Relaxed surfaces of GeCu2TeS2 (Cc)

Miller indices refer to the conventional cell with roughly a = 6.7 Å, b = 11.7 Å, c = 6.7 Å, beta = 109.4°. A slab's termination, or an adsorbate's site, needn't be the most stable one. Unless it was free, the lattice is the bulk crystal's, which may come from another functional.

A (001) slab (8 Cu, 4 Ge, 8 S and 4 Te atoms), relaxed in r2SCAN+rVV10 with the first 12 atoms held:
24
Lattice="6.7344 0 0 -3.3672 5.8011 0 0 0 24.6572" pbc="T T F"
Te 4.387 1.033 10.31
S 1.173 2.801 10.298
S -2.191 4.833 10.293
Cu -0.018 4.603 10.941
Ge 0.09 0.988 11.05
Cu 3.272 3.149 11.202
S 0.083 0.968 13.455
S 3.447 3 13.461
Te -0.073 4.768 13.472
Cu 2.256 1.198 14.104
Ge 2.365 4.813 14.213
Cu -1.188 2.652 14.365
Te 2.149 4.821 6.953
S 2.179 0.981 7.242
S -1.146 3.02 7.291
Cu 4.375 1.17 7.738
Ge -2.188 4.894 7.859
Cu 1.017 2.775 7.998
S 2.408 4.804 16.499
S -1.037 2.669 16.612
Cu 1.12 3.023 16.72
Te 2.415 0.904 16.758
Cu -2.148 4.539 16.8
Ge 4.87 0.872 17.831

A (010) slab (8 Cu, 4 Ge, 8 S and 4 Te atoms), relaxed in r2SCAN+rVV10:
24
Lattice="6.7344 0 0 -2.1856 6.3253 0 0 0 23.9259" pbc="T T F"
Te -0.003 2.392 6.905
S 2.406 5.489 7.118
Cu 6.464 0.084 7.856
Ge 2.038 3.485 7.897
Cu 3.294 0.001 8.801
S 3.556 2.259 8.911
Cu -1.082 3.157 9.148
S -0.965 5.455 9.22
Cu 2.3 3.098 10.584
S 0.161 2.284 10.931
Te 2.223 5.598 11.038
Ge -2.027 6.213 11.042
Te 3.316 2.435 12.888
Ge -0.934 3.05 12.884
S -0.932 5.446 12.995
Cu 1.207 6.261 13.342
S 0.128 2.292 14.706
Cu -2.174 6.319 14.778
S 2.463 5.421 15.015
Cu 2.201 3.164 15.124
Ge 3.13 0.323 16.029
Cu 5.371 3.247 16.07
S 3.499 2.326 16.808
Te -1.096 5.554 17.021

A (11-2) slab (16 Cu, 8 Ge, 16 S and 8 Te atoms), relaxed in r2SCAN+rVV10 with the first 20 atoms held:
48
Lattice="6.7075 0 0 -1.0433 11.6291 0 0 0 28.0727" pbc="T T F"
S 2.531 5.907 11.439
S 0.242 10.949 11.933
Cu 1.638 3.881 11.979
Cu -0.511 8.788 12.257
Te 5.896 4.411 12.389
Ge 4.71 2.22 12.926
Te 3.807 9.355 12.953
Ge 2.544 7.202 13.466
S 2.599 2.607 13.571
Cu 1.244 0.738 13.706
S 0.307 7.65 14.078
Cu 5.725 5.817 14.493
S 5.857 1.02 14.607
S 3.569 6.062 15.101
Cu 3.922 10.623 15.147
Cu 2.815 3.9 15.425
Te 1.472 11.153 15.557
Te 0.426 4.468 16.121
Ge 0.286 8.962 16.094
Ge 5.871 2.315 16.634
Ge 3.863 6.044 7.926
S 1.452 5.813 8.059
S 4.62 4.045 8.67
Cu 0.101 4.208 8.707
Te 2.471 9.404 8.968
Te 1.303 2.271 9.674
Cu 4.863 9.37 9.73
Cu 3.764 2.396 9.837
Ge 1.376 7.222 9.786
Ge -0.955 11.591 10.112
Cu 4.651 5.553 10.412
S 5.933 7.509 10.389
S 4.708 0.855 11.102
Cu 2.359 10.596 11.232
S 4.812 9.279 16.739
Cu 3.487 7.344 17.005
S 3.648 2.75 17.111
Cu 2.585 0.834 17.72
S 1.379 7.818 17.672
S 0.34 1.074 18.078
Cu 4.524 11.018 18.097
Cu 0.497 5.805 18.317
Te 4.755 6.225 18.965
Ge 3.608 3.95 19.159
Cu 0.023 2.746 19.574
Te 3.841 0.097 19.773
S 1.508 4.344 19.789
S 4.717 2.411 20.454

A (100) slab (16 Cu, 8 Ge, 16 S and 8 Te atoms), relaxed in r2SCAN+rVV10 with the first 24 atoms held:
48
Lattice="6.6923 0 0 0 11.6022 0 0 0 24.7249" pbc="T T F"
Cu 5.47 1.198 10.313
Cu 2.395 3.149 10.325
Cu 5.741 8.453 10.325
Cu 2.123 10.404 10.313
Ge 5.537 4.813 10.451
Ge 2.191 6.789 10.451
Te 1.188 1.033 11.087
Te 4.534 10.57 11.087
S 4.473 3 11.229
S 1.121 4.833 11.23
S 4.467 6.769 11.23
S 1.127 8.602 11.229
Cu 4.641 2.652 13.508
Cu 1.024 4.603 13.495
Cu 4.37 6.999 13.495
Cu 1.295 8.95 13.508
Ge 1.091 0.988 13.634
Ge 4.437 10.614 13.634
Te 3.434 4.768 14.27
Te 0.088 6.834 14.27
S 3.367 0.968 14.412
S 0.027 2.801 14.411
S 3.373 8.801 14.411
S 0.021 10.634 14.412
Ge 3.231 0.908 6.848
Ge 6.578 10.694 6.848
Cu 3.163 4.562 7.896
Te 5.632 4.729 7.854
Te 2.286 6.873 7.854
Cu 6.509 7.04 7.896
Cu 0.034 2.463 7.967
Cu 3.38 9.139 7.967
S 5.34 0.786 8.067
S 2.209 2.654 8.058
S 5.555 8.949 8.058
S 1.994 10.816 8.067
Cu 3.386 1.189 16.727
Cu 0.039 10.413 16.727
Cu 0.046 3.007 16.781
Ge 3.264 4.837 16.824
Ge 6.611 6.765 16.824
Cu 3.392 8.595 16.781
S 2.249 3.008 17.544
S 5.595 8.595 17.544
S 5.527 4.846 17.573
S 2.181 6.756 17.573
Te 5.679 0.874 17.799
Te 2.333 10.729 17.799
